Relaxed structures from a DFT study of interstitial Mg at the perfect basal screw dislocation in GaN (P63mc)

They can include metastable forms and reference structures, such as a clean host or a free molecule. Learned potentials proposed many of the starting structures, and made any amorphous part.

The defect in the dipole's cell (Ga288MgN288, charge +2), relaxed in r2SCAN:
577
Lattice="16.6421 -15.5336 1.5917 16.5744 15.5336 -1.592 0 0 12.7345" pbc="T T T"
N 23.26 7.481 -0.677
Ga 10.371 8.072 -0.64
N 12.209 7.439 -0.481
Ga 21.42 8.125 -0.518
N 21.437 10.065 -0.491
Ga 12.231 10.647 -0.498
N 21.399 4.925 -0.42
Ga 12.216 5.489 -0.425
N 17.74 7.462 -0.414
Ga 15.898 8.089 -0.406
N 15.912 10.036 -0.403
Ga 17.746 10.687 -0.398
Ga 21.313 3.008 -0.302
N 15.897 4.859 -0.328
Ga 17.722 5.52 -0.343
N 17.75 12.635 -0.317
Ga 15.915 13.262 -0.294
N 12.2 2.257 -0.197
N 17.706 2.273 -0.175
Ga 15.867 2.914 -0.17
N 15.899 -0.328 0.11
N 21.366 -0.297 0.118
Ga 17.703 0.327 0.059
Ga 12.234 0.313 0.171
N 3.863 2.284 0.221
N 17.762 -2.909 0.301
Ga 15.916 -2.278 0.286
Ga 29.74 2.895 0.273
N 12.244 -2.924 0.389
Ga 21.466 -2.272 0.39
N 10.428 -0.324 0.377
Ga 12.241 -4.867 0.501
Ga 10.413 -2.265 0.538
Ga 23.32 -4.832 0.646
N 23.328 -2.827 0.639
N 25.886 2.289 0.646
Ga 7.606 2.907 0.561
N 7.609 4.858 0.61
N 10.401 -5.496 0.673
Ga 26.027 5.523 0.72
N 27.168 -0.399 0.812
N 27.024 -5.506 0.915
Ga 6.702 -4.829 0.947
N 9.43 7.443 0.938
Ga 24.192 8.118 0.9
N 6.697 -2.88 0.972
Ga 27.053 -2.306 0.957
Ga 24.103 3.037 1.024
N 24.172 4.935 0.986
Ga 9.44 5.487 0.957
N 20.495 7.495 1.091
Ga 13.14 8.074 1.116
N 13.153 10.022 1.102
Ga 20.506 10.7 1.117
N 28.877 -2.941 1.193
Ga 4.862 -2.257 1.181
N 9.389 2.248 1.235
N 13.145 4.851 1.188
Ga 20.464 5.566 1.172
N 14.981 7.446 1.186
Ga 18.65 8.115 1.172
N 18.668 10.057 1.186
Ga 14.988 10.67 1.188
Ga 6.649 0.36 1.325
N 20.434 2.306 1.336
N 18.646 4.885 1.256
Ga 14.975 5.498 1.253
N 14.991 12.621 1.279
Ga 18.67 13.276 1.282
N 4.846 -0.309 1.401
Ga 28.863 0.297 1.404
Ga 25.779 0.554 1.395
N 14.963 2.263 1.441
Ga 13.126 2.906 1.385
Ga 18.591 2.944 1.397
N 32.552 -0.321 1.474
Ga 1.162 0.332 1.495
Ga 20.379 0.374 1.629
N 18.622 -0.324 1.676
Ga 14.983 0.316 1.692
N 14.994 -13.27 1.767
Ga 18.683 -12.606 1.774
N 13.168 -0.329 1.78
Ga 4.795 2.934 1.85
N 18.694 -10.655 1.93
N 15.004 -2.917 1.897
Ga 18.677 -2.28 1.883
N 28.754 2.248 1.855
N 13.162 -10.69 2.049
Ga 15.008 -10.038 1.958
Ga 20.532 -10.014 2.005
N 14.997 -8.089 2.011
Ga 18.69 -7.44 2.012
N 18.698 -5.485 1.992
Ga 15.003 -4.866 1.997
N 20.533 -2.891 1.979
Ga 13.165 -2.277 1.954
Ga 9.444 0.321 1.959
N 6.59 2.251 2.031
N 20.533 -8.06 2.091
Ga 13.161 -7.449 2.092
N 13.166 -5.505 2.09
Ga 20.536 -4.857 2.056
N 9.465 -2.9 2.172
Ga 26.971 2.947 2.191
Ga 6.661 5.492 2.189
N 9.455 -8.077 2.279
Ga 24.24 -7.441 2.293
N 24.257 -5.466 2.261
Ga 9.472 -4.844 2.276
Ga 24.311 -2.328 2.274
N 26.958 4.863 2.287
N 24.468 -0.334 2.351
N 7.633 -5.473 2.519
Ga 26.116 -4.867 2.5
N 23.257 7.489 2.515
Ga 10.375 8.063 2.542
N 26.137 -2.896 2.573
Ga 7.644 -2.244 2.554
N 10.385 4.847 2.587
Ga 23.232 5.561 2.599
N 23.14 2.382 2.673
N 12.213 7.437 2.7
Ga 21.417 8.129 2.673
N 21.435 10.069 2.694
Ga 12.236 10.647 2.691
N 3.931 -2.888 2.772
Ga 29.798 -2.286 2.814
N 7.691 -0.303 2.764
Ga 10.372 2.904 2.823
N 21.393 4.934 2.764
Ga 12.218 5.488 2.756
Ga 17.725 5.52 2.849
N 17.741 7.463 2.772
Ga 15.898 8.091 2.778
N 15.912 10.038 2.777
Ga 17.746 10.689 2.787
Ga 22.937 0.541 2.925
Ga 21.3 3.021 2.894
N 15.901 4.859 2.857
N 17.75 12.636 2.865
Ga 15.914 13.264 2.887
N 29.781 -0.329 2.995
Ga 3.91 0.348 3.039
N 12.199 2.257 2.987
N 17.716 2.274 3.02
Ga 15.875 2.913 3.02
N 2.089 -0.309 3.059
Ga 31.617 0.314 3.076
N 17.755 -13.255 3.343
N 15.915 -0.325 3.302
N 21.36 -0.32 3.262
Ga 17.727 0.328 3.266
Ga 15.926 -12.622 3.369
Ga 12.234 0.313 3.356
N 3.86 2.283 3.402
Ga 29.737 2.907 3.446
N 15.929 -10.673 3.534
Ga 17.768 -10.025 3.527
N 17.765 -2.905 3.486
Ga 15.919 -2.276 3.472
N 21.459 -10.648 3.597
N 17.765 -8.075 3.598
Ga 15.924 -7.448 3.6
N 15.929 -5.498 3.59
Ga 17.766 -4.86 3.576
N 12.244 -2.923 3.574
Ga 21.471 -2.292 3.57
N 10.428 -0.324 3.561
Ga 12.241 -10.032 3.664
N 12.225 -8.09 3.691
Ga 21.465 -7.441 3.696
N 21.476 -5.477 3.666
Ga 12.24 -4.866 3.687
Ga 10.413 -2.265 3.723
Ga 7.605 2.905 3.743
Ga 23.317 -4.859 3.841
N 23.321 -2.872 3.834
N 25.899 2.273 3.793
N 7.608 4.856 3.792
N 23.302 -8.082 3.86
Ga 10.391 -7.437 3.856
N 10.399 -5.494 3.858
Ga 25.559 0.341 3.902
Ga 26.02 5.517 3.907
N 27.035 -5.517 4.1
Ga 6.701 -4.826 4.133
Ga 9.441 5.48 4.14
N 9.434 7.434 4.121
Ga 24.192 8.118 4.091
N 6.696 -2.878 4.156
Ga 27.083 -2.3 4.242
N 24.169 4.894 4.173
Ga 24.118 2.974 4.255
N 20.498 7.485 4.281
Ga 13.144 8.065 4.298
N 13.16 10.011 4.282
Ga 20.507 10.699 4.303
N 28.897 -2.937 4.389
Ga 4.86 -2.257 4.364
N 9.388 2.247 4.417
N 13.146 4.849 4.371
N 18.657 4.875 4.443
Ga 14.977 5.495 4.437
Ga 20.476 5.551 4.375
N 14.984 7.442 4.369
Ga 18.655 8.111 4.359
N 18.67 10.054 4.369
Ga 14.995 10.665 4.373
Ga 6.648 0.359 4.508
N 20.467 2.288 4.527
N 15.008 12.614 4.466
Ga 18.671 13.275 4.466
N 27.143 -0.371 4.579
N 4.844 -0.309 4.582
N 32.551 -0.319 4.646
Ga 28.905 0.323 4.635
N 14.963 2.262 4.625
Ga 13.127 2.904 4.568
Ga 18.623 2.929 4.592
Ga 1.162 0.331 4.673
N 14.986 -13.27 4.944
N 18.687 -0.316 4.87
Ga 14.986 0.315 4.877
Ga 20.492 0.353 4.869
Ga 18.679 -12.608 4.955
N 13.169 -0.33 4.963
N 28.785 2.264 5.036
Ga 4.793 2.93 5.032
N 18.691 -10.658 5.113
Ga 15.006 -10.036 5.139
N 15.004 -2.918 5.08
Ga 13.165 -2.278 5.138
Ga 18.686 -2.273 5.067
Ga 9.442 0.32 5.142
N 13.162 -10.683 5.226
Ga 20.53 -10.02 5.188
N 14.998 -8.087 5.194
Ga 18.689 -7.442 5.195
N 18.696 -5.488 5.175
Ga 15.002 -4.867 5.181
Ga 20.534 -4.861 5.24
N 20.533 -2.896 5.157
N 6.589 2.25 5.213
N 20.53 -8.068 5.272
Ga 13.16 -7.453 5.275
N 13.165 -5.507 5.273
Ga 26.973 2.916 5.331
N 24.252 -5.508 5.442
N 9.464 -2.901 5.357
Ga 24.319 -2.315 5.45
N 24.552 -0.363 5.386
Ga 6.658 5.482 5.375
N 9.45 -8.08 5.464
Ga 24.237 -7.468 5.476
Ga 9.471 -4.845 5.462
N 26.965 4.848 5.454
N 7.632 -5.473 5.705
Ga 26.105 -4.917 5.685
Ga 7.643 -2.244 5.738
N 23.263 7.466 5.702
Ga 10.376 8.049 5.73
N 26.121 -2.978 5.77
N 10.385 4.844 5.772
Ga 23.251 5.529 5.791
N 7.689 -0.303 5.948
N 23.2 2.253 5.905
Ga 12.218 5.483 5.94
N 12.216 7.43 5.883
Ga 21.426 8.119 5.859
N 21.438 10.061 5.878
Ga 12.245 10.619 5.876
N 3.932 -2.889 5.956
Ga 29.821 -2.288 6.012
Ga 10.371 2.901 6.007
N 15.903 4.855 6.04
N 21.419 4.885 5.951
Ga 17.73 5.511 6.032
N 17.743 7.456 5.955
Ga 15.902 8.084 5.962
N 15.916 10.031 5.962
Ga 17.75 10.684 5.972
Ga 21.386 2.945 6.091
N 17.759 12.63 6.05
Ga 15.925 13.259 6.076
N 2.091 -0.31 6.237
N 29.841 -0.335 6.198
Ga 3.911 0.347 6.221
N 12.199 2.255 6.169
N 17.72 2.268 6.2
Ga 15.88 2.909 6.201
Ga 26.195 0.267 6.299
Ga 31.654 0.315 6.27
Ga 17.741 0.322 6.439
N 17.753 -13.256 6.525
Ga 15.922 -12.621 6.549
N 15.923 -0.327 6.481
N 21.477 -0.322 6.48
Ga 12.232 0.312 6.538
Ga 23.266 0.363 6.528
N 3.86 2.282 6.586
Ga 29.743 2.898 6.636
N 15.926 -10.673 6.715
Ga 17.766 -10.027 6.71
N 17.766 -2.908 6.665
Ga 15.922 -2.278 6.654
Ga 21.471 -2.288 6.747
N 10.427 -0.325 6.744
N 21.456 -10.653 6.781
Ga 12.24 -10.042 6.846
N 17.764 -8.077 6.781
Ga 15.923 -7.45 6.784
N 15.929 -5.5 6.774
N 21.467 -5.493 6.847
Ga 17.765 -4.862 6.757
N 12.243 -2.926 6.757
N 12.227 -8.097 6.875
Ga 21.46 -7.451 6.88
Ga 12.24 -4.87 6.871
Ga 10.413 -2.266 6.906
N 26.015 2.192 6.925
Ga 7.605 2.903 6.928
N 23.298 -8.096 7.046
Ga 10.392 -7.446 7.04
N 10.399 -5.5 7.042
Ga 23.31 -4.883 7.01
N 23.302 -2.918 6.976
N 7.607 4.853 6.978
Ga 26.041 5.488 7.086
N 27.037 -5.536 7.292
Ga 6.702 -4.828 7.319
N 6.696 -2.88 7.34
Ga 9.44 5.476 7.326
N 9.431 7.428 7.308
Ga 24.201 8.107 7.271
Ga 27.087 -2.399 7.402
Ga 24.206 2.905 7.406
N 24.203 4.848 7.357
Ga 4.861 -2.258 7.549
Ga 20.487 5.526 7.545
N 20.502 7.467 7.46
Ga 13.145 8.057 7.485
Ga 18.66 8.102 7.541
N 13.164 10 7.473
Ga 20.509 10.695 7.486
N 28.915 -2.973 7.573
N 27.212 -0.471 7.629
N 9.388 2.246 7.601
N 13.145 4.848 7.556
N 18.66 4.868 7.626
Ga 14.977 5.491 7.619
N 14.986 7.437 7.553
N 18.674 10.047 7.554
Ga 14.998 10.657 7.558
Ga 6.648 0.358 7.691
N 20.468 2.271 7.707
N 15.016 12.603 7.65
Ga 18.675 13.274 7.652
N 4.844 -0.309 7.766
N 32.578 -0.324 7.838
Ga 28.962 0.275 7.842
N 14.961 2.26 7.804
Ga 13.126 2.903 7.751
Ga 18.632 2.923 7.769
Ga 1.179 0.331 7.86
N 18.681 -0.322 8.046
Ga 20.495 0.332 8.022
N 14.999 -13.269 8.132
Ga 18.679 -12.609 8.137
N 13.168 -0.331 8.144
Ga 14.985 0.313 8.052
Ga 18.686 -2.277 8.247
N 28.812 2.223 8.233
Ga 4.793 2.932 8.217
N 18.689 -10.659 8.296
Ga 15.006 -10.04 8.323
N 15.004 -2.92 8.262
N 20.53 -2.904 8.338
Ga 13.166 -2.279 8.32
N 24.34 -0.359 8.301
Ga 9.442 0.32 8.325
N 13.162 -10.691 8.414
Ga 20.529 -10.022 8.372
N 14.998 -8.091 8.378
Ga 18.688 -7.444 8.379
N 18.694 -5.491 8.358
Ga 15.002 -4.87 8.364
Ga 20.533 -4.865 8.421
N 6.589 2.25 8.399
N 20.529 -8.072 8.459
Ga 13.159 -7.46 8.459
N 13.165 -5.512 8.457
N 9.464 -2.903 8.54
Ga 26.99 2.848 8.511
N 9.458 -8.099 8.65
N 24.239 -5.52 8.622
Ga 9.472 -4.847 8.644
Ga 24.258 -2.325 8.572
N 26.97 4.803 8.647
Ga 6.659 5.485 8.561
Ga 24.233 -7.475 8.66
N 7.635 -5.481 8.887
Ga 26.085 -4.922 8.863
N 26.072 -2.978 8.927
Ga 7.644 -2.245 8.922
N 23.266 7.459 8.877
Ga 10.371 8.057 8.914
N 10.384 4.844 8.958
Ga 23.257 5.518 8.951
Ga 21.428 8.113 9.035
N 3.935 -2.892 9.14
N 7.689 -0.304 9.131
Ga 26.106 0.083 9.068
N 23.208 2.251 9.079
N 21.422 4.881 9.134
Ga 12.216 5.484 9.125
N 12.212 7.432 9.07
N 17.743 7.455 9.137
Ga 15.901 8.083 9.146
N 15.917 10.029 9.149
N 21.44 10.057 9.06
Ga 12.239 10.618 9.059
Ga 29.826 -2.309 9.202
Ga 10.371 2.902 9.192
N 15.9 4.855 9.223
Ga 17.727 5.511 9.208
Ga 17.75 10.682 9.154
N 17.759 12.629 9.234
Ga 21.391 2.94 9.256
Ga 15.926 13.257 9.26
N 29.887 -0.362 9.389
N 2.098 -0.311 9.428
Ga 3.916 0.348 9.408
N 12.198 2.255 9.352
N 17.712 2.267 9.375
Ga 15.874 2.909 9.38
Ga 31.677 0.311 9.458
Ga 17.723 0.321 9.603
Ga 23.23 0.339 9.64
N 17.761 -13.256 9.711
Ga 15.931 -12.621 9.735
N 15.911 -0.329 9.66
N 21.422 -0.319 9.662
Ga 12.232 0.312 9.72
N 17.766 -2.911 9.849
Ga 15.921 -2.28 9.836
N 3.862 2.283 9.772
Ga 29.758 2.885 9.822
N 15.929 -10.673 9.901
Ga 17.768 -10.027 9.895
Ga 17.766 -4.864 9.94
N 12.243 -2.925 9.94
Ga 21.458 -2.284 9.928
N 10.426 -0.325 9.927
N 21.457 -10.651 9.967
Ga 12.239 -10.057 10.033
N 17.765 -8.076 9.967
Ga 15.924 -7.452 9.967
N 15.929 -5.502 9.958
N 21.462 -5.491 10.032
N 12.227 -8.108 10.061
Ga 21.46 -7.448 10.064
Ga 12.241 -4.869 10.052
Ga 10.413 -2.266 10.089
Ga 7.606 2.906 10.113
N 23.297 -8.092 10.236
Ga 10.397 -7.446 10.219
N 10.401 -5.501 10.223
Ga 23.304 -4.874 10.188
N 23.289 -2.916 10.15
N 25.985 2.174 10.18
N 7.608 4.856 10.163
Ga 26.038 5.506 10.251
Ga 24.199 8.11 10.446
N 27.026 -5.526 10.474
Ga 6.703 -4.83 10.499
N 6.697 -2.882 10.523
Ga 27.07 -2.379 10.545
N 27.18 -0.499 10.49
Ga 24.201 2.956 10.547
N 24.2 4.884 10.537
Ga 9.439 5.483 10.51
N 9.428 7.438 10.493
N 20.498 7.478 10.638
Ga 4.862 -2.258 10.733
N 13.143 4.85 10.74
Ga 20.476 5.541 10.712
N 14.983 7.441 10.737
Ga 13.142 8.064 10.67
Ga 18.656 8.107 10.722
N 13.159 10.007 10.66
N 18.672 10.051 10.738
Ga 14.993 10.661 10.739
Ga 20.508 10.696 10.667
N 28.902 -2.98 10.756
N 9.389 2.247 10.786
N 18.652 4.876 10.807
Ga 14.975 5.495 10.802
N 15.005 12.609 10.832
Ga 18.673 13.275 10.836
Ga 6.65 0.359 10.876
N 20.446 2.285 10.883
Ga 13.124 2.905 10.934
Ga 18.608 2.933 10.942
N 4.846 -0.31 10.952
N 32.583 -0.327 11.032
Ga 28.884 0.242 10.967
Ga 1.18 0.332 11.049
N 14.959 2.261 10.987
N 18.637 -0.326 11.229
Ga 14.979 0.314 11.234
Ga 20.413 0.349 11.16
N 15.012 -13.273 11.321
Ga 18.682 -12.607 11.324
N 13.164 -0.331 11.327
N 15.004 -2.92 11.445
Ga 18.679 -2.282 11.434
N 24.192 -0.327 11.372
N 28.794 2.217 11.413
Ga 4.795 2.934 11.402
N 18.692 -10.656 11.481
Ga 15.009 -10.041 11.507
N 18.697 -5.486 11.544
Ga 15.003 -4.869 11.547
N 20.535 -2.891 11.535
Ga 13.165 -2.278 11.503
Ga 9.444 0.321 11.51
N 13.165 -10.699 11.603
Ga 20.531 -10.017 11.558
N 14.998 -8.092 11.562
N 20.532 -8.064 11.648
Ga 13.161 -7.455 11.639
Ga 18.69 -7.441 11.564
N 13.165 -5.51 11.639
Ga 20.536 -4.856 11.607
N 6.59 2.251 11.583
Ga 27.035 2.965 11.638
N 9.465 -2.902 11.723
Ga 24.249 -2.263 11.735
Mg 26.03 0.497 11.666
Ga 6.661 5.494 11.745
N 9.461 -8.089 11.828
Ga 24.233 -7.455 11.846
N 24.235 -5.493 11.811
Ga 9.473 -4.846 11.825
N 26.969 4.858 11.837
Ga 26.081 -4.886 12.041
N 7.635 -5.479 12.068
N 26.059 -2.936 12.095
Ga 7.645 -2.244 12.104
N 10.384 4.848 12.141
Ga 23.241 5.55 12.124
N 23.157 2.38 12.229
N 3.934 -2.891 12.323
N 7.691 -0.303 12.315
Ga 29.816 -2.299 12.372
Ga 22.989 0.514 12.45
Ga 10.372 2.904 12.376
N 29.837 -0.346 12.545
N 2.095 -0.311 12.617
Ga 3.914 0.349 12.594
Ga 31.642 0.312 12.628
N 17.762 -13.255 12.897
Ga 15.933 -12.62 12.924
N 15.93 -10.672 13.087
Ga 17.77 -10.024 13.079
N 15.928 -5.5 13.142
Ga 17.764 -4.863 13.125
N 21.46 -10.648 13.15
Ga 12.255 -10.031 13.216
N 12.229 -8.092 13.244
N 17.765 -8.074 13.151
Ga 15.923 -7.45 13.151
Ga 21.468 -7.434 13.248
N 21.48 -5.468 13.218
N 23.302 -8.08 13.421
Ga 10.395 -7.439 13.402
